Relaxed structures: Fm-3m Ir(111) on F-43m CdS(111)A

9 cells of Ir(111) on 4 of CdS(111)A, with [01-1] along [10-1]; the film is strained by +2.0% and +2.0% in the plane and −0.8% along its normal. The learned potential PET-MAD placed the film on the substrate, for up to three pairs of terminations. DFT then relaxed up to 6 Å on each side of the interface, with the rest of the substrate held and the rest of the film rigid, and the same atoms of each slab alone.

The strained slab of Fm-3m Ir(111) alone (Ir54), relaxed in r2SCAN+rVV10:
54
Lattice="8.2902 0 0 -4.1451 7.1795 0 0 0 24" pbc="T T F"
Ir 1.371 1.592 6.583
Ir 4.135 1.592 6.583
Ir 6.898 1.592 6.583
Ir -0.01 3.985 6.583
Ir 2.753 3.985 6.583
Ir 5.516 3.985 6.583
Ir -1.392 6.378 6.583
Ir 1.371 6.378 6.583
Ir 4.135 6.378 6.583
Ir 1.361 0.002 8.721
Ir 4.124 0.002 8.721
Ir 6.887 0.002 8.721
Ir -0.021 2.395 8.721
Ir 2.742 2.395 8.721
Ir 5.506 2.395 8.721
Ir -1.403 4.789 8.721
Ir 1.361 4.789 8.721
Ir 4.124 4.789 8.721
Ir -0.031 0.806 10.902
Ir 2.732 0.806 10.902
Ir 5.495 0.806 10.902
Ir -1.413 3.199 10.902
Ir 1.35 3.199 10.902
Ir 4.114 3.199 10.902
Ir -2.795 5.593 10.902
Ir -0.031 5.593 10.902
Ir 2.732 5.593 10.902
Ir 1.367 1.594 13.111
Ir 4.13 1.594 13.111
Ir 6.894 1.594 13.111
Ir -0.015 3.987 13.111
Ir 2.748 3.987 13.111
Ir 5.512 3.987 13.111
Ir -1.397 6.38 13.111
Ir 1.367 6.38 13.111
Ir 4.13 6.38 13.111
Ir 1.369 0 15.295
Ir 4.132 0 15.295
Ir 6.895 0 15.295
Ir -0.013 2.393 15.295
Ir 2.75 2.393 15.295
Ir 5.514 2.393 15.295
Ir -1.395 4.786 15.295
Ir 1.369 4.786 15.295
Ir 4.132 4.786 15.295
Ir -0.012 0.799 17.428
Ir 2.751 0.799 17.428
Ir 5.515 0.799 17.428
Ir -1.394 3.192 17.428
Ir 1.37 3.192 17.428
Ir 4.133 3.192 17.428
Ir -2.775 5.585 17.428
Ir -0.012 5.585 17.428
Ir 2.751 5.585 17.428

The interface (Cd28Ir54S28), relaxed in r2SCAN+rVV10:
110
Lattice="8.2902 0 0 -4.1451 7.1795 0 0 0 48" pbc="T T F"
Cd 2.061 1.176 6.552
S 2.071 5.981 7.369
S 0.082 2.338 7.538
S 4.052 2.338 7.518
S -2.072 6.07 7.547
Cd 6.21 3.574 8.169
Cd 2.069 3.78 8.474
Cd 0.167 7.077 8.48
Cd 3.975 7.074 8.486
S 6.218 3.588 10.781
S 2.072 3.595 10.983
S 0.005 7.177 10.987
S 4.141 7.179 10.991
Cd 2.072 1.197 11.766
Cd 6.218 1.197 11.766
Cd 0 4.786 11.766
Cd 4.145 4.786 11.766
S 2.072 1.197 14.304
S 6.218 1.197 14.304
S 0 4.786 14.304
S 4.145 4.786 14.304
Cd 0 2.393 15.15
Cd 4.145 2.393 15.15
Cd -2.073 5.983 15.15
Cd 2.072 5.983 15.15
S 0 2.393 17.689
S 4.145 2.393 17.689
S -2.073 5.983 17.689
S 2.072 5.983 17.689
Cd 0 0 18.535
Cd 4.145 0 18.535
Cd -2.073 3.59 18.535
Cd 2.072 3.59 18.535
S 0 0 21.073
S 4.145 0 21.073
S -2.073 3.59 21.073
S 2.072 3.59 21.073
Cd 2.072 1.197 21.919
Cd 6.218 1.197 21.919
Cd 0 4.786 21.919
Cd 4.145 4.786 21.919
S 6.29 1.118 24.419
S 2.009 1.153 24.426
S 4.115 4.891 24.41
S -0.054 4.724 24.576
Cd 4.156 2.397 24.727
Cd 2.018 5.945 25.405
Cd -2.126 5.993 25.436
Cd -0.009 2.283 25.499
S 4.295 2.57 27.187
S 2.496 6.357 27.936
S -2.084 6.299 27.999
S 0.19 2.418 28.053
Cd 4.344 0.316 28.238
Cd -2.041 3.723 28.197
Cd 2.399 3.791 28.222
Ir 0.125 1.711 30.497
Ir -2.619 6.458 30.485
Ir 2.859 6.453 30.49
Ir 2.896 1.683 30.625
Ir 5.631 1.7 30.606
Ir 4.272 4.066 30.614
Ir -1.237 4.092 30.713
Ir 1.463 4.096 30.706
Ir 0.116 6.426 30.698
Ir 0.11 0.087 32.636
Ir 1.473 2.455 32.75
Ir 2.885 4.906 32.744
Ir 2.844 0.095 32.761
Ir 5.669 0.096 32.753
Ir -1.259 2.447 32.763
Ir 4.254 2.485 32.758
Ir -2.674 4.902 32.765
Ir 0.098 4.888 32.846
Ir 1.471 0.896 34.938
Ir 4.243 0.899 34.928
Ir 7.011 0.89 34.934
Ir 2.864 3.284 34.93
Ir 5.621 3.285 34.929
Ir 4.236 5.685 34.936
Ir 0.097 3.274 34.957
Ir -1.304 5.694 34.96
Ir 1.494 5.691 34.957
Ir 0.106 1.687 37.15
Ir 2.869 1.687 37.15
Ir 5.632 1.687 37.15
Ir -1.276 4.08 37.15
Ir 1.487 4.08 37.15
Ir 4.251 4.08 37.15
Ir -2.658 6.473 37.15
Ir 0.106 6.473 37.15
Ir 2.869 6.473 37.15
Ir 0.107 0.092 39.334
Ir 2.871 0.092 39.334
Ir 5.634 0.092 39.334
Ir -1.274 2.486 39.334
Ir 1.489 2.486 39.334
Ir 4.253 2.486 39.334
Ir -2.656 4.879 39.334
Ir 0.107 4.879 39.334
Ir 2.871 4.879 39.334
Ir 1.49 0.892 41.467
Ir 4.254 0.892 41.467
Ir 7.017 0.892 41.467
Ir 0.108 3.285 41.467
Ir 2.872 3.285 41.467
Ir 5.635 3.285 41.467
Ir -1.273 5.678 41.467
Ir 1.49 5.678 41.467
Ir 4.254 5.678 41.467
